Relaxed structures from a DFT study of gaseous C2F5CH=CH2; name: 3,3,4,4,4-pentafluoro-1-butene

They can include metastable forms and fragments. An ion may have rearranged or come apart. Learned potentials proposed many of the starting structures.

The neutral form of the molecule with SMILES C=CC(F)(F)C(F)(F)F (4 C, 5 F and 3 H atoms, singlet), relaxed in ωB97X-D3(BJ):
12
pbc="F F F"
C 1.949 0.287 0.276
C 0.928 -0.151 -0.44
C -0.364 -0.6 0.175
F -0.281 -0.695 1.524
F -0.707 -1.827 -0.306
C -1.549 0.348 -0.139
F -1.685 0.484 -1.464
F -1.329 1.555 0.389
F -2.69 -0.13 0.357
H 2.87 0.596 -0.204
H 1.9 0.346 1.356
H 0.958 -0.213 -1.522

The cation of the molecule with SMILES C=CC(F)(F)C(F)(F)F (4 C, 5 F and 3 H atoms, charge +1, doublet), relaxed in ωB97X-D3(BJ):
12
pbc="F F F"
C 1.871 0.404 0.269
C 0.888 -0.237 -0.479
C -0.395 -0.738 0.151
F -0.25 -0.917 1.469
F -0.776 -1.873 -0.433
C -1.502 0.373 -0.089
F -1.623 0.574 -1.396
F -1.093 1.499 0.499
F -2.634 -0.033 0.428
H 2.895 0.458 -0.098
H 1.637 0.846 1.238
H 0.982 -0.355 -1.559

The anion of the molecule with SMILES C=CC(F)(F)C(F)(F)F (4 C, 5 F and 3 H atoms, charge -1, doublet), relaxed in ωB97X-D3(BJ):
12
pbc="F F F"
C 2.138 0.12 0.27
C 0.9 0.131 -0.32
C -0.301 -0.202 0.304
F -0.319 -0.307 1.651
F -0.737 -2.098 -0.084
C -1.614 0.284 -0.229
F -1.705 0.153 -1.564
F -1.778 1.637 0.01
F -2.685 -0.287 0.331
H 3.027 0.347 -0.307
H 2.262 -0.146 1.313
H 0.813 0.368 -1.375

The neutral form of the molecule with SMILES C=C[C](F)C(F)(F)F (4 C, 4 F and 3 H atoms, doublet), relaxed in ωB97X-D3(BJ):
11
pbc="F F F"
C 1.831 0.776 0.696
C 0.641 0.662 0.016
C -0.196 -0.427 0.114
F 0.112 -1.466 0.895
C -1.509 -0.614 -0.585
F -1.792 0.439 -1.365
F -1.503 -1.713 -1.359
F -2.517 -0.761 0.293
H 2.449 1.656 0.58
H 2.173 -0.006 1.362
H 0.312 1.455 -0.645

The cation of the molecule with SMILES C=C[C](F)C(F)(F)F (4 C, 4 F and 3 H atoms, charge +1, singlet), relaxed in ωB97X-D3(BJ):
11
pbc="F F F"
C 1.803 0.756 0.692
C 0.636 0.693 -0.012
C -0.184 -0.424 0.122
F 0.128 -1.402 0.877
C -1.542 -0.625 -0.599
F -1.798 0.425 -1.36
F -1.452 -1.72 -1.335
F -2.473 -0.762 0.329
H 2.456 1.619 0.603
H 2.115 -0.042 1.36
H 0.31 1.483 -0.677

The anion of the molecule with SMILES C=C[C](F)C(F)(F)F (4 C, 4 F and 3 H atoms, charge -1, singlet), relaxed in ωB97X-D3(BJ):
11
pbc="F F F"
C 1.773 0.834 0.775
C 0.681 0.594 -0.008
C -0.047 -0.59 -0.181
F 0.218 -1.637 0.717
C -1.434 -0.61 -0.594
F -1.718 0.359 -1.505
F -1.84 -1.801 -1.15
F -2.402 -0.426 0.407
H 2.258 1.803 0.757
H 2.196 0.063 1.409
H 0.316 1.412 -0.627

The neutral form of the molecule with SMILES C=C[C](F)F (3 C, 2 F and 3 H atoms, doublet), relaxed in ωB97X-D3(BJ):
8
pbc="F F F"
C -1.077 -0.525 0.438
C -0.245 0.235 -0.366
C 1.105 0.341 -0.192
F 1.786 -0.263 0.763
F 1.9 1.067 -0.957
H -2.139 -0.562 0.242
H -0.686 -1.093 1.272
H -0.644 0.801 -1.201

The cation of the molecule with SMILES C=C[C](F)F (3 C, 2 F and 3 H atoms, charge +1, singlet), relaxed in ωB97X-D3(BJ):
8
pbc="F F F"
C -1.032 -0.505 0.431
C -0.277 0.247 -0.401
C 1.109 0.33 -0.179
F 1.714 -0.265 0.758
F 1.865 1.019 -0.916
H -2.104 -0.582 0.28
H -0.603 -1.048 1.269
H -0.672 0.803 -1.243

The anion of the molecule with SMILES C=C[C](F)F (3 C, 2 F and 3 H atoms, charge -1, singlet), relaxed in ωB97X-D3(BJ):
8
pbc="F F F"
C -1.063 -0.474 0.462
C -0.218 0.135 -0.399
C 1.223 0.037 -0.47
F 1.757 -0.221 0.821
F 1.764 1.325 -0.791
H -2.139 -0.442 0.313
H -0.687 -1.056 1.297
H -0.638 0.697 -1.234

The neutral form of the molecule with SMILES [CH]=CC(F)(F)C(F)(F)F (4 C, 5 F and 2 H atoms, doublet), relaxed in ωB97X-D3(BJ):
11
pbc="F F F"
C 1.944 1.033 0.196
C 1.122 0.09 0.558
C 0.065 -0.465 -0.366
F 0.212 -0.006 -1.63
F 0.146 -1.82 -0.401
C -1.375 -0.11 0.085
F -1.583 -0.554 1.331
F -1.549 1.214 0.072
F -2.277 -0.666 -0.721
H 2.15 1.643 -0.671
H 1.145 -0.36 1.548

The cation of the molecule with SMILES [CH]=CC(F)(F)C(F)(F)F (4 C, 5 F and 2 H atoms, charge +1, singlet), relaxed in ωB97X-D3(BJ):
11
pbc="F F F"
C 1.171 0.823 0.684
C 1.066 0.1 -0.41
C -0.203 -0.635 -0.688
F -0.672 -0.408 -1.923
F -0.1 -1.954 -0.49
C -1.367 -0.162 0.257
F -2.029 0.857 -0.015
F -1.817 -0.892 1.156
F 0.079 0.875 1.503
H 2.002 1.407 1.056
H 1.87 -0.009 -1.128

The anion of the molecule with SMILES [CH]=CC(F)(F)C(F)(F)F (4 C, 5 F and 2 H atoms, charge -1, singlet), relaxed in ωB97X-D3(BJ):
11
pbc="F F F"
C 0.911 1.251 1.178
C 1.107 0.584 0.023
C 0.108 -0.334 -0.573
F -0.238 0.038 -1.868
F 0.611 -1.621 -0.733
C -1.246 -0.526 0.157
F -1.107 -1.055 1.373
F -1.95 0.602 0.244
F -2.017 -1.4 -0.551
H 1.823 1.851 1.375
H 1.998 0.612 -0.626

The neutral form of the molecule with SMILES C=CC(F)(F)[C](F)F (4 C, 4 F and 3 H atoms, doublet), relaxed in ωB97X-D3(BJ):
11
pbc="F F F"
C 1.697 -0.396 0.275
C 0.653 -0.157 -0.502
C -0.491 0.724 -0.09
F -0.194 1.446 1.018
F -0.781 1.596 -1.097
C -1.77 -0.055 0.208
F -1.712 -0.807 1.296
F -2.228 -0.749 -0.826
H 2.497 -1.048 -0.056
H 1.788 0.055 1.256
H 0.542 -0.606 -1.483

The cation of the molecule with SMILES C=CC(F)(F)[C](F)F (4 C, 4 F and 3 H atoms, charge +1, singlet), relaxed in ωB97X-D3(BJ):
11
pbc="F F F"
C -0.314 0.087 1.666
C -0.717 -0.294 0.455
C 0.282 -0.659 -0.611
F -0.199 -1.515 -1.51
F 1.467 -1.055 -0.15
C 0.482 0.703 -1.291
F -0.328 1.137 -2.134
F 1.387 1.49 -0.946
H 0.736 0.15 1.934
H -1.04 0.32 2.437
H -1.756 -0.364 0.151

The anion of the molecule with SMILES C=CC(F)(F)[C](F)F (4 C, 4 F and 3 H atoms, charge -1, singlet), relaxed in ωB97X-D3(BJ):
11
pbc="F F F"
C 1.825 0.286 0.101
C 0.554 0.124 -0.272
C -0.47 -0.171 0.716
F -0.105 -0.28 2.029
F -0.005 0.371 -2.91
C -1.766 -0.35 0.48
F -2.659 -0.613 1.437
F -2.347 -0.295 -0.695
H 2.574 0.508 -0.652
H 2.155 0.206 1.135
H 0.246 0.214 -1.369
